Relaxed structures from a DFT study of these cases:
- butylphosphonic acid adsorbed on bare C54-TiSi2(001)
- the reaction BuPO3H2 → O2P(OH)Bu* + H* (by O-H scission; BuPO3H2 = butylphosphonic acid) on bare C54-TiSi2(001)
- the reaction BuPO3H2 → C4H10O3P* + H* (by C-H scission; BuPO3H2 = butylphosphonic acid) on bare C54-TiSi2(001)

They can include metastable forms and reference structures, such as a clean host or a free molecule. Learned potentials proposed many of the starting structures, and made any amorphous part.

A slab (C4H11O3PSi64Ti32), relaxed in r2SCAN+rVV10 with the first 48 atoms held:
115
Lattice="12.5473 0 0 -1.763 12.492 0 0 0 30" pbc="T T F"
Si 4.962 0.254 6
Ti 2.242 0.781 6
Si 12.07 1.307 6
Si 9.447 1.816 6
Ti 6.727 2.342 6
Si 4.008 2.869 6
Si 1.384 3.377 6
Ti 11.212 3.904 6
Si 8.493 4.43 6
Si 5.869 4.939 6
Ti 3.15 5.465 6
Si 0.43 5.992 6
Si 10.354 6.5 6
Ti 7.634 7.027 6
Si 4.915 7.553 6
Si 2.292 8.062 6
Ti -0.428 8.588 6
Si 9.4 9.115 6
Si 6.776 9.623 6
Ti 4.057 10.15 6
Si 1.338 10.676 6
Si -1.286 11.184 6
Ti 8.542 11.711 6
Si 5.822 12.238 6
Ti 0 0 8.127
Si 9.828 0.527 8.127
Si 7.204 1.035 8.127
Ti 4.485 1.562 8.127
Si 1.765 2.088 8.127
Si 11.689 2.596 8.127
Ti 8.97 3.123 8.127
Si 6.25 3.65 8.127
Si 3.627 4.158 8.127
Ti 0.907 4.684 8.127
Si 10.735 5.211 8.127
Si 8.112 5.719 8.127
Ti 5.392 6.246 8.127
Si 2.673 6.773 8.127
Si 0.049 7.281 8.127
Ti 9.877 7.808 8.127
Si 7.158 8.334 8.127
Si 4.534 8.842 8.127
Ti 1.814 9.369 8.127
Si -0.905 9.896 8.127
Si 9.019 10.404 8.127
Ti 6.299 10.93 8.127
Si 3.58 11.457 8.127
Si 0.956 11.965 8.127
Si 1.838 5.725 10.248
Ti 8.087 9.37 10.244
Ti 4.524 12.48 10.245
Si 3.548 0.521 10.253
Si 0.914 1.071 10.281
Ti 10.761 1.564 10.329
Si 8.067 2.048 10.257
Si 5.428 2.538 10.301
Ti 2.707 3.118 10.313
Si -0.037 3.693 10.324
Si 9.891 4.173 10.273
Si 4.475 5.202 10.279
Ti 11.65 6.257 10.254
Si 8.93 6.824 10.292
Si 6.301 7.321 10.257
Ti 3.608 7.811 10.314
Si 0.881 8.326 10.263
Si 10.818 8.809 10.284
Si 5.352 9.935 10.285
Si 2.747 10.419 10.256
Ti 0.022 10.934 10.316
Si 9.872 11.432 10.261
Si 7.257 11.914 10.285
Ti 7.173 4.681 10.353
Si 2.171 4.562 12.326
Si 11.259 0.071 12.378
Ti 8.59 0.719 12.395
Si 3.341 1.71 12.351
Si 10.209 3.017 12.409
Si 7.677 3.141 12.394
Ti 5.022 3.878 12.402
Ti 9.343 5.5 12.386
Si 6.677 6.227 12.387
Si 4.14 6.361 12.404
Ti 1.401 7.028 12.393
Si 11.207 7.508 12.432
Ti 5.771 8.64 12.398
Si 3.068 9.245 12.372
Si 0.537 9.489 12.388
Ti 10.402 10.127 12.4
Si 4.937 11.278 12.448
Ti 2.218 11.7 12.396
Si -0.485 12.395 12.38
Si 5.894 1.148 12.486
Ti 0.416 2.385 12.513
Si -0.508 5.143 12.487
Si 8.515 8.188 12.472
Si 7.663 10.556 12.455
O 0.539 2.496 14.513
H 4.733 3.015 14.583
H -0.1 5.095 14.793
H 5.103 4.77 14.854
H 2.69 4.377 15.132
C 4.752 3.84 15.318
H 2.844 1.939 15.745
H 10.714 2.502 15.651
O 0.14 4.74 15.698
P 0.198 3.18 15.802
C 3.363 4.018 15.918
H 5.5 3.549 16.059
O 11.361 2.655 16.359
C 2.823 2.721 16.512
H 3.381 4.802 16.682
C 1.394 2.819 17.075
H 3.479 2.385 17.32
H 1.096 1.871 17.527
H 1.314 3.592 17.844
